Relaxed crystal structures

Ba6Ni5O15 (R32), relaxed in r2SCAN+U:
{"group": "R32", "cell": {"a": 9.937, "c": 12.726}, "sites": [["Ba", "9d", 0.6487, 0, 0], ["Ba", "9e", 0.3355, 0, 0.5], ["Ni", "3a", 0, 0, 0], ["Ni", "6c", 0, 0, 0.2099], ["Ni", "6c", 0, 0, 0.4049], ["O", "9e", 0.8564, 0, 0.5], ["O", "18f", 0.0076, 0.1499, 0.6865], ["O", "18f", 0.0141, 0.8596, 0.1239]]}

MgNi4O8 (R-3m), relaxed in r2SCAN+U:
{"group": "R-3m", "cell": {"a": 5.65, "c": 14.648}, "sites": [["Mg", "3a", 0, 0, 0], ["Ni", "3b", 0, 0, 0.5], ["Ni", "9d", 0.5, 0, 0.5], ["O", "6c", 0, 0, 0.2312], ["O", "18h", 0.154, 0.846, 0.098]]}

MgNi4O8 (R-3m), relaxed in r2SCAN+U:
{"group": "R-3m", "cell": {"a": 5.657, "c": 14.46}, "sites": [["Ni", "3a", 0, 0, 0], ["Mg", "3b", 0, 0, 0.5], ["Ni", "9d", 0.5, 0, 0.5], ["O", "6c", 0, 0, 0.2321], ["O", "18h", 0.1535, 0.8465, 0.0972]]}

BaNi2(AsO4)2 (R-3), relaxed in r2SCAN+U:
{"group": "R-3", "cell": {"a": 4.961, "c": 23.678}, "sites": [["Ba", "3a", 0, 0, 0], ["Ni", "6c", 0, 0, 0.1688], ["As", "6c", 0, 0, 0.4268], ["O", "6c", 0, 0, 0.3566], ["O", "18f", 0.01, 0.3341, 0.1157]]}
